Relaxed surfaces of TiCrTaO6 (Cmm2)

Miller indices refer to the conventional cell with roughly a = 6.6 Å, b = 6.5 Å, c = 9.0 Å. A slab's termination, or an adsorbate's site, needn't be the most stable one. Unless it was free, the lattice is the bulk crystal's, which may come from another functional.

A (100) slab with H2O added as an adsorbate (12 Cr, 2 H, 73 O, 12 Ta and 12 Ti atoms), relaxed in r2SCAN+U with the first 36 atoms held:
111
Lattice="11.1485 0 0 -3.6021 10.5506 0 0 0 24.0383" pbc="T T F"
O 8.68 1.763 6.234
O 6.198 3.538 6.244
O 3.793 5.258 6.248
O 1.304 7.038 6.234
O -1.178 8.813 6.246
O -3.582 10.533 6.248
O -0.022 2.499 7.35
O 2.358 0.785 7.369
Ta 9.925 0.871 7.371
O 6.282 0.999 7.39
Ta 7.412 2.669 7.413
O 3.788 2.786 7.367
O 8.627 4.279 7.39
Ti 4.997 4.395 7.36
O 1.399 4.484 7.352
Ta 2.55 6.147 7.372
O 6.131 6.06 7.368
O -1.094 6.275 7.391
O 3.751 7.775 7.351
Ta 0.037 7.945 7.414
O 7.561 8.061 7.367
O 1.252 9.554 7.39
Ti -2.378 9.672 7.363
O 5.172 9.759 7.351
Cr -0.58 4.399 7.542
Cr 3.193 9.674 7.542
Cr 4.332 0.885 7.559
Ti 1.922 2.607 7.637
Cr 8.105 6.16 7.558
Ti 5.698 7.882 7.636
O 11.125 0.014 8.802
O 8.705 1.744 8.78
O 6.231 3.513 8.778
O 3.748 5.29 8.802
O 1.329 7.02 8.78
O -1.145 8.789 8.779
O 4.326 0.899 9.477
O 1.899 2.632 9.486
O -0.574 4.404 9.464
O 8.109 6.164 9.481
O 5.667 7.911 9.484
O 3.205 9.678 9.462
Ta 0.615 3.532 10.735
Ta 5.517 0.048 10.764
O 1.976 0.206 10.754
O 6.721 1.575 10.774
Ti 3.111 1.731 10.771
Cr 8.697 1.757 10.766
O -0.443 1.915 10.753
O 4.217 3.343 10.772
Cr 6.236 3.516 10.765
O 8.233 3.683 10.771
O 1.82 5.073 10.769
Ti 3.814 5.21 10.76
Ta 9.277 5.328 10.814
O 5.745 5.477 10.753
O -0.657 6.85 10.784
Cr 1.319 7.031 10.761
Ti 6.895 6.998 10.765
O 3.324 7.195 10.752
O 7.99 8.619 10.772
Cr -1.138 8.795 10.76
Ta 4.394 8.8 10.754
O 0.857 8.962 10.756
O 5.593 10.348 10.771
Ti -3.565 10.486 10.756
O 1.885 2.629 12.037
O 5.648 7.893 12.025
O 4.322 0.893 12.055
O -0.559 4.374 12.057
O 8.068 6.163 12.064
O 3.205 9.668 12.06
O -0.005 0.038 12.732
O 3.77 5.312 12.737
O 1.347 7.042 12.746
O -1.121 8.839 12.746
O 8.72 1.756 12.755
O 6.235 3.538 12.757
Ti 1.927 2.614 13.884
Ti 5.689 7.892 13.868
Cr 4.342 0.905 13.972
Cr -0.566 4.405 13.973
O -1.047 6.282 14.032
Cr 3.195 9.695 13.983
O 6.291 1.02 14.134
Ta 7.425 2.703 14.12
O 8.649 4.281 14.134
Cr 8.129 6.194 14.076
Ta 0.048 7.952 14.083
O 7.546 8.113 14.08
Ti -2.39 9.694 14.142
O 2.371 0.79 14.185
Ta 9.922 0.887 14.164
O -0.009 2.505 14.198
O 3.795 2.804 14.161
Ti 5.002 4.418 14.168
O 1.413 4.493 14.162
O 6.129 6.095 14.219
Ta 2.558 6.16 14.166
O 3.746 7.794 14.183
O 1.248 9.572 14.157
O 5.175 9.775 14.173
O 8.68 1.769 15.304
O 6.211 3.563 15.292
O 3.792 5.27 15.295
O 1.301 7.05 15.292
O -1.244 8.711 15.29
O -3.577 10.534 15.285
O 8.423 6.459 16.092
H -2.227 7.309 16.124
H 7.619 6.571 16.611

A (100) slab with NH3 added as an adsorbate (12 Cr, 3 H, 1 N, 72 O, 12 Ta and 12 Ti atoms), relaxed in r2SCAN+U with the first 36 atoms held:
112
Lattice="11.1485 0 0 -3.6021 10.5506 0 0 0 24.0383" pbc="T T F"
O 8.68 1.763 6.234
O 6.198 3.538 6.244
O 3.793 5.258 6.248
O 1.304 7.038 6.234
O -1.178 8.813 6.246
O -3.582 10.533 6.248
O -0.022 2.499 7.35
O 2.358 0.785 7.369
Ta 9.925 0.871 7.371
O 6.282 0.999 7.39
Ta 7.412 2.669 7.413
O 3.788 2.786 7.367
O 8.627 4.279 7.39
Ti 4.997 4.395 7.36
O 1.399 4.484 7.352
Ta 2.55 6.147 7.372
O 6.131 6.06 7.368
O -1.094 6.275 7.391
O 3.751 7.775 7.351
Ta 0.037 7.945 7.414
O 7.561 8.061 7.367
O 1.252 9.554 7.39
Ti -2.378 9.672 7.363
O 5.172 9.759 7.351
Cr -0.58 4.399 7.542
Cr 3.193 9.674 7.542
Cr 4.332 0.885 7.559
Ti 1.922 2.607 7.637
Cr 8.105 6.16 7.558
Ti 5.698 7.882 7.636
O 11.125 0.014 8.802
O 8.705 1.744 8.78
O 6.231 3.513 8.778
O 3.748 5.29 8.802
O 1.329 7.02 8.78
O -1.145 8.789 8.779
O 4.311 0.907 9.471
O 1.892 2.635 9.496
O -0.55 4.376 9.467
O 8.091 6.178 9.467
O 5.67 7.908 9.488
O 3.214 9.662 9.458
Ta 5.511 0.044 10.717
O 8.223 3.684 10.746
Ta 9.31 5.299 10.713
O 0.853 8.96 10.747
Ti 0.086 0.014 10.756
O 1.971 0.201 10.773
O 6.719 1.571 10.755
Ti 3.134 1.796 10.815
Cr 8.694 1.758 10.762
O -0.446 1.914 10.775
O 4.222 3.343 10.776
Ta 0.68 3.538 10.822
Cr 6.238 3.515 10.76
O 1.804 5.089 10.779
Ti 3.872 5.277 10.752
O 5.746 5.477 10.762
O -0.658 6.85 10.754
Cr 1.32 7.036 10.76
Ti 6.948 7.062 10.772
O 3.335 7.19 10.762
O 7.995 8.614 10.766
Cr -1.137 8.791 10.761
Ta 4.419 8.826 10.768
O 5.588 10.355 10.766
O 4.339 0.875 12.039
O 8.11 6.157 12.036
O 5.67 7.908 12.043
O 1.894 2.633 12.068
O -0.594 4.396 12.051
O 3.2 9.663 12.054
O 11.123 0 12.733
O 6.242 3.521 12.75
O 3.767 5.303 12.731
O 1.334 7.038 12.748
O 8.699 1.745 12.751
O -1.143 8.787 12.752
Cr 4.353 0.867 13.936
Cr 8.102 6.158 13.95
Ti 5.694 7.883 13.888
Cr -0.592 4.406 13.956
Cr 3.201 9.666 13.973
O 2.378 0.762 14.141
Ta 9.93 0.878 14.146
O 6.292 0.99 14.13
Ti 1.945 2.593 14.059
Ta 7.412 2.667 14.121
O 3.829 2.766 14.09
O 8.618 4.279 14.148
Ti 5.003 4.4 14.141
O 1.372 4.514 14.106
Ta 2.541 6.142 14.134
O -1.1 6.28 14.131
Ta 0.034 7.944 14.12
O 1.262 9.544 14.146
O -0.049 2.509 14.158
O 6.125 6.058 14.169
O 3.757 7.763 14.192
O 7.562 8.058 14.163
Ti -2.385 9.664 14.155
O 5.179 9.754 14.179
O 0.038 0.007 15.285
O 8.679 1.756 15.3
O 6.183 3.527 15.285
O 3.746 5.198 15.288
O 1.301 7.024 15.297
O -1.178 8.817 15.29
N 2.041 2.822 16.252
H 2.643 3.634 16.4
H 2.449 2.021 16.721
H 1.141 2.995 16.684

A (100) slab with NH3 added as an adsorbate (12 Cr, 3 H, 1 N, 72 O, 12 Ta and 12 Ti atoms), relaxed in r2SCAN+U with the first 36 atoms held:
112
Lattice="11.1485 0 0 -3.6021 10.5506 0 0 0 24.0383" pbc="T T F"
O 8.68 1.763 6.234
O 6.198 3.538 6.244
O 3.793 5.258 6.248
O 1.304 7.038 6.234
O -1.178 8.813 6.246
O -3.582 10.533 6.248
O -0.022 2.499 7.35
O 2.358 0.785 7.369
Ta 9.925 0.871 7.371
O 6.282 0.999 7.39
Ta 7.412 2.669 7.413
O 3.788 2.786 7.367
O 8.627 4.279 7.39
Ti 4.997 4.395 7.36
O 1.399 4.484 7.352
Ta 2.55 6.147 7.372
O 6.131 6.06 7.368
O -1.094 6.275 7.391
O 3.751 7.775 7.351
Ta 0.037 7.945 7.414
O 7.561 8.061 7.367
O 1.252 9.554 7.39
Ti -2.378 9.672 7.363
O 5.172 9.759 7.351
Cr -0.58 4.399 7.542
Cr 3.193 9.674 7.542
Cr 4.332 0.885 7.559
Ti 1.922 2.607 7.637
Cr 8.105 6.16 7.558
Ti 5.698 7.882 7.636
O 11.125 0.014 8.802
O 8.705 1.744 8.78
O 6.231 3.513 8.778
O 3.748 5.29 8.802
O 1.329 7.02 8.78
O -1.145 8.789 8.779
O 4.325 0.895 9.477
O 1.897 2.629 9.486
O -0.576 4.4 9.462
O 8.105 6.164 9.479
O 5.666 7.907 9.484
O 3.202 9.674 9.462
Ta 0.616 3.537 10.732
Ta 4.399 8.802 10.749
Ta 5.516 0.042 10.764
O 1.975 0.204 10.763
O 6.719 1.572 10.77
Ti 3.116 1.737 10.771
Cr 8.695 1.755 10.765
O -0.443 1.914 10.759
O 4.216 3.34 10.768
Cr 6.235 3.514 10.763
O 8.23 3.682 10.773
O 1.818 5.072 10.765
Ti 3.822 5.219 10.76
Ta 9.272 5.329 10.81
O 5.744 5.477 10.761
O -0.656 6.846 10.779
Cr 1.318 7.028 10.763
Ti 6.905 7.005 10.772
O 3.326 7.192 10.76
O 7.989 8.618 10.767
Cr -1.141 8.79 10.762
O 0.854 8.959 10.763
O 5.59 10.349 10.766
Ti -3.558 10.495 10.76
O 1.887 2.632 12.035
O 5.657 7.906 12.027
O 4.323 0.892 12.054
O -0.56 4.381 12.055
O 8.078 6.171 12.062
O 3.206 9.666 12.058
O 11.131 0.021 12.735
O 3.756 5.297 12.736
O 8.711 1.75 12.755
O 6.23 3.523 12.755
O 1.336 7.028 12.752
O -1.139 8.809 12.752
Ti 1.927 2.609 13.88
Ti 5.689 7.892 13.868
Cr 4.335 0.893 13.97
Cr -0.565 4.395 13.966
Cr 3.189 9.684 13.98
O 6.283 1.01 14.141
Ta 7.42 2.683 14.111
O 8.652 4.261 14.144
Cr 8.108 6.172 14.111
O -1.057 6.268 14.11
Ta 0.038 7.941 14.101
O 7.54 8.096 14.145
O 1.248 9.561 14.147
O 2.363 0.785 14.171
Ta 9.924 0.875 14.166
O -0.013 2.498 14.188
O 3.793 2.792 14.166
Ti 4.998 4.409 14.165
O 1.408 4.486 14.173
O 6.104 6.083 14.177
Ta 2.554 6.153 14.165
O 3.745 7.785 14.182
Ti -2.386 9.678 14.155
O 5.168 9.77 14.176
O 8.678 1.762 15.306
O 6.22 3.568 15.291
O 3.79 5.261 15.295
O 1.307 7.047 15.302
O -1.207 8.765 15.292
O -3.578 10.539 15.292
N 8.196 6.294 16.175
H -2.367 7.105 16.38
H 8.602 5.468 16.599
H 7.281 6.431 16.59

A (100) slab with NH3 added as an adsorbate (12 Cr, 3 H, 1 N, 72 O, 12 Ta and 12 Ti atoms), relaxed in r2SCAN+U with the first 36 atoms held:
112
Lattice="11.1485 0 0 -3.6021 10.5506 0 0 0 24.0383" pbc="T T F"
O 8.68 1.763 6.234
O 6.198 3.538 6.244
O 3.793 5.258 6.248
O 1.304 7.038 6.234
O -1.178 8.813 6.246
O -3.582 10.533 6.248
O -0.022 2.499 7.35
O 2.358 0.785 7.369
Ta 9.925 0.871 7.371
O 6.282 0.999 7.39
Ta 7.412 2.669 7.413
O 3.788 2.786 7.367
O 8.627 4.279 7.39
Ti 4.997 4.395 7.36
O 1.399 4.484 7.352
Ta 2.55 6.147 7.372
O 6.131 6.06 7.368
O -1.094 6.275 7.391
O 3.751 7.775 7.351
Ta 0.037 7.945 7.414
O 7.561 8.061 7.367
O 1.252 9.554 7.39
Ti -2.378 9.672 7.363
O 5.172 9.759 7.351
Cr -0.58 4.399 7.542
Cr 3.193 9.674 7.542
Cr 4.332 0.885 7.559
Ti 1.922 2.607 7.637
Cr 8.105 6.16 7.558
Ti 5.698 7.882 7.636
O 11.125 0.014 8.802
O 8.705 1.744 8.78
O 6.231 3.513 8.778
O 3.748 5.29 8.802
O 1.329 7.02 8.78
O -1.145 8.789 8.779
O 4.327 0.887 9.473
O 1.887 2.632 9.485
O -0.572 4.39 9.464
O 8.107 6.157 9.476
O 5.662 7.907 9.485
O 3.204 9.664 9.466
Ti 3.121 1.746 10.743
Ti 6.907 7.011 10.737
Ta 5.514 0.038 10.769
O 1.971 0.203 10.762
O 6.716 1.569 10.765
Cr 8.692 1.75 10.763
O -0.443 1.91 10.77
O 4.219 3.336 10.758
Ta 0.614 3.541 10.782
Cr 6.233 3.511 10.76
O 8.224 3.68 10.773
O 1.817 5.072 10.764
Ti 3.825 5.225 10.758
Ta 9.303 5.303 10.795
O 5.743 5.478 10.759
O -0.66 6.848 10.771
Cr 1.318 7.026 10.763
O 3.329 7.188 10.767
O 7.989 8.614 10.758
Cr -1.143 8.786 10.763
Ta 4.402 8.805 10.765
O 0.853 8.956 10.767
O 5.587 10.348 10.763
Ti -3.547 10.504 10.757
O 4.321 0.892 12.05
O 1.901 2.629 12.027
O 8.084 6.176 12.042
O 5.668 7.906 12.037
O -0.566 4.394 12.067
O 3.205 9.665 12.065
O 11.123 0.01 12.732
O 3.748 5.283 12.733
O 8.7 1.733 12.752
O 6.224 3.512 12.751
O 1.332 7.018 12.753
O -1.148 8.791 12.754
Ti 1.93 2.602 13.869
Cr 8.093 6.168 13.949
Ti 5.695 7.882 13.882
Cr 4.337 0.881 13.967
Cr 3.192 9.672 13.986
Ta 9.932 0.865 14.149
O 6.29 0.997 14.148
Ta 7.412 2.678 14.1
O 8.596 4.291 14.114
Cr -0.581 4.395 14.123
O -1.117 6.297 14.141
Ta 0.029 7.937 14.109
O 1.254 9.548 14.142
O 2.365 0.779 14.162
O 0.005 2.471 14.161
O 3.798 2.779 14.167
Ti 4.991 4.391 14.177
O 1.429 4.465 14.186
Ta 2.552 6.14 14.153
O 6.122 6.063 14.158
O 3.748 7.771 14.184
O 7.556 8.066 14.168
Ti -2.374 9.673 14.177
O 5.169 9.764 14.193
O 8.718 1.813 15.303
O 6.2 3.532 15.29
O 3.796 5.261 15.295
O 1.284 7.006 15.3
O -1.171 8.817 15.294
O -3.584 10.531 15.293
N -0.651 4.308 16.189
H 9.895 3.524 16.436
H 0.268 4.163 16.591
H -1.027 5.161 16.587

A (100) slab with NH3 added as an adsorbate (12 Cr, 3 H, 1 N, 72 O, 12 Ta and 12 Ti atoms), relaxed in r2SCAN+U with the first 36 atoms held:
112
Lattice="11.1485 0 0 -3.6021 10.5506 0 0 0 24.0383" pbc="T T F"
O 8.68 1.763 6.234
O 6.198 3.538 6.244
O 3.793 5.258 6.248
O 1.304 7.038 6.234
O -1.178 8.813 6.246
O -3.582 10.533 6.248
O -0.022 2.499 7.35
O 2.358 0.785 7.369
Ta 9.925 0.871 7.371
O 6.282 0.999 7.39
Ta 7.412 2.669 7.413
O 3.788 2.786 7.367
O 8.627 4.279 7.39
Ti 4.997 4.395 7.36
O 1.399 4.484 7.352
Ta 2.55 6.147 7.372
O 6.131 6.06 7.368
O -1.094 6.275 7.391
O 3.751 7.775 7.351
Ta 0.037 7.945 7.414
O 7.561 8.061 7.367
O 1.252 9.554 7.39
Ti -2.378 9.672 7.363
O 5.172 9.759 7.351
Cr -0.58 4.399 7.542
Cr 3.193 9.674 7.542
Cr 4.332 0.885 7.559
Ti 1.922 2.607 7.637
Cr 8.105 6.16 7.558
Ti 5.698 7.882 7.636
O 11.125 0.014 8.802
O 8.705 1.744 8.78
O 6.231 3.513 8.778
O 3.748 5.29 8.802
O 1.329 7.02 8.78
O -1.145 8.789 8.779
O 4.322 0.892 9.477
O 1.894 2.626 9.486
O -0.576 4.4 9.461
O 8.102 6.161 9.479
O 5.664 7.905 9.484
O 3.202 9.674 9.461
Ta 0.606 3.525 10.732
Ta 4.387 8.788 10.749
Ta 5.515 0.044 10.765
O 1.977 0.201 10.763
O 6.718 1.572 10.769
Ti 3.095 1.711 10.77
Cr 8.693 1.754 10.764
O -0.449 1.914 10.761
O 4.217 3.34 10.767
Cr 6.233 3.511 10.763
O 8.23 3.68 10.774
O 1.819 5.069 10.764
Ti 3.801 5.187 10.76
Ta 9.27 5.33 10.81
O 5.745 5.475 10.762
O -0.658 6.846 10.778
Cr 1.315 7.026 10.764
Ti 6.887 6.983 10.773
O 3.319 7.193 10.762
O 7.99 8.618 10.766
Cr -1.142 8.787 10.762
O 0.855 8.957 10.764
O 5.591 10.347 10.765
Ti 7.564 10.466 10.76
O 1.885 2.63 12.034
O 5.656 7.905 12.025
O 4.321 0.891 12.055
O -0.559 4.383 12.054
O 8.078 6.171 12.062
O 3.207 9.667 12.058
O 11.13 0.018 12.735
O 3.755 5.295 12.736
O 8.71 1.747 12.755
O 6.229 3.521 12.753
O 1.334 7.024 12.753
O -1.141 8.806 12.752
Ti 1.925 2.609 13.879
Ti 5.687 7.893 13.868
Cr 4.332 0.892 13.97
Cr -0.567 4.395 13.965
Cr 3.188 9.683 13.98
O 6.281 1.01 14.142
Ta 7.412 2.687 14.111
O 8.651 4.26 14.14
Cr 8.105 6.17 14.11
O -1.059 6.266 14.113
Ta 0.029 7.946 14.104
O 7.537 8.094 14.147
O 1.246 9.56 14.147
O 2.36 0.785 14.171
Ta 9.917 0.879 14.164
O -0.016 2.497 14.185
O 3.791 2.791 14.166
Ti 4.988 4.414 14.164
O 1.408 4.485 14.176
O 6.101 6.082 14.173
Ta 2.547 6.158 14.163
O 3.743 7.784 14.181
Ti -2.394 9.683 14.156
O 5.166 9.77 14.177
O 8.675 1.764 15.305
O 6.217 3.572 15.291
O 3.787 5.262 15.294
O 1.304 7.047 15.302
O -1.214 8.764 15.294
O -3.583 10.54 15.291
N 8.173 6.267 16.176
H 8.695 7.107 16.419
H 8.633 5.457 16.575
H 7.243 6.317 16.577

A (100) slab (12 Cr, 72 O, 12 Ta and 12 Ti atoms), relaxed in r2SCAN+U with the first 36 atoms held:
108
Lattice="11.1485 0 0 -3.6021 10.5506 0 0 0 24.0383" pbc="T T F"
O 8.68 1.763 6.234
O 6.198 3.538 6.244
O 3.793 5.258 6.248
O 1.304 7.038 6.234
O -1.178 8.813 6.246
O -3.582 10.533 6.248
O -0.022 2.499 7.35
O 2.358 0.785 7.369
Ta 9.925 0.871 7.371
O 6.282 0.999 7.39
Ta 7.412 2.669 7.413
O 3.788 2.786 7.367
O 8.627 4.279 7.39
Ti 4.997 4.395 7.36
O 1.399 4.484 7.352
Ta 2.55 6.147 7.372
O 6.131 6.06 7.368
O -1.094 6.275 7.391
O 3.751 7.775 7.351
Ta 0.037 7.945 7.414
O 7.561 8.061 7.367
O 1.252 9.554 7.39
Ti -2.378 9.672 7.363
O 5.172 9.759 7.351
Cr -0.58 4.399 7.542
Cr 3.193 9.674 7.542
Cr 4.332 0.885 7.559
Ti 1.922 2.607 7.637
Cr 8.105 6.16 7.558
Ti 5.698 7.882 7.636
O 11.125 0.014 8.802
O 8.705 1.744 8.78
O 6.231 3.513 8.778
O 3.748 5.29 8.802
O 1.329 7.02 8.78
O -1.145 8.789 8.779
O 4.324 0.891 9.476
O 1.891 2.63 9.488
O -0.569 4.391 9.465
O 8.097 6.166 9.475
O 5.665 7.905 9.488
O 3.204 9.666 9.465
Ta 5.516 0.038 10.763
O 1.974 0.202 10.765
O 6.717 1.569 10.764
Ti 3.127 1.744 10.765
Cr 8.693 1.752 10.765
O -0.445 1.915 10.765
O 4.216 3.337 10.763
Ta 0.629 3.532 10.763
Cr 6.234 3.511 10.764
O 8.228 3.682 10.765
O 1.814 5.073 10.763
Ti 3.827 5.229 10.764
Ta 9.29 5.313 10.764
O 5.747 5.478 10.764
O -0.658 6.845 10.765
Cr 1.318 7.028 10.765
Ti 6.9 7.018 10.764
O 3.328 7.19 10.765
O 7.989 8.612 10.763
Cr -1.141 8.787 10.764
Ta 4.403 8.807 10.763
O 0.853 8.957 10.765
O 5.588 10.348 10.763
Ti -3.547 10.503 10.765
O 1.892 2.632 12.04
O 5.666 7.907 12.039
O 4.324 0.892 12.052
O -0.568 4.391 12.062
O 8.097 6.167 12.051
O 3.205 9.666 12.062
O 11.124 0.013 12.726
O 8.705 1.744 12.749
O 6.231 3.514 12.749
O 3.748 5.288 12.726
O 1.329 7.019 12.749
O -1.145 8.789 12.749
Ti 1.922 2.608 13.89
Ti 5.698 7.882 13.89
Cr 4.332 0.886 13.968
Cr -0.58 4.399 13.984
Cr 8.106 6.161 13.968
Cr 3.193 9.675 13.984
O 6.282 0.999 14.138
Ta 7.412 2.67 14.115
O 8.628 4.279 14.134
O -1.094 6.275 14.138
Ta 0.037 7.945 14.115
O 1.252 9.554 14.135
O 2.358 0.785 14.157
Ta 9.924 0.87 14.159
O -0.021 2.498 14.174
O 3.789 2.785 14.16
Ti 4.996 4.394 14.166
O 1.399 4.484 14.178
Ta 2.551 6.148 14.159
O 6.131 6.061 14.155
O 3.752 7.774 14.176
O 7.562 8.061 14.16
Ti -2.377 9.673 14.167
O 5.172 9.76 14.177
O 8.681 1.765 15.295
O 6.199 3.539 15.283
O 3.794 5.258 15.281
O 1.305 7.038 15.295
O -1.177 8.814 15.284
O -3.581 10.534 15.281
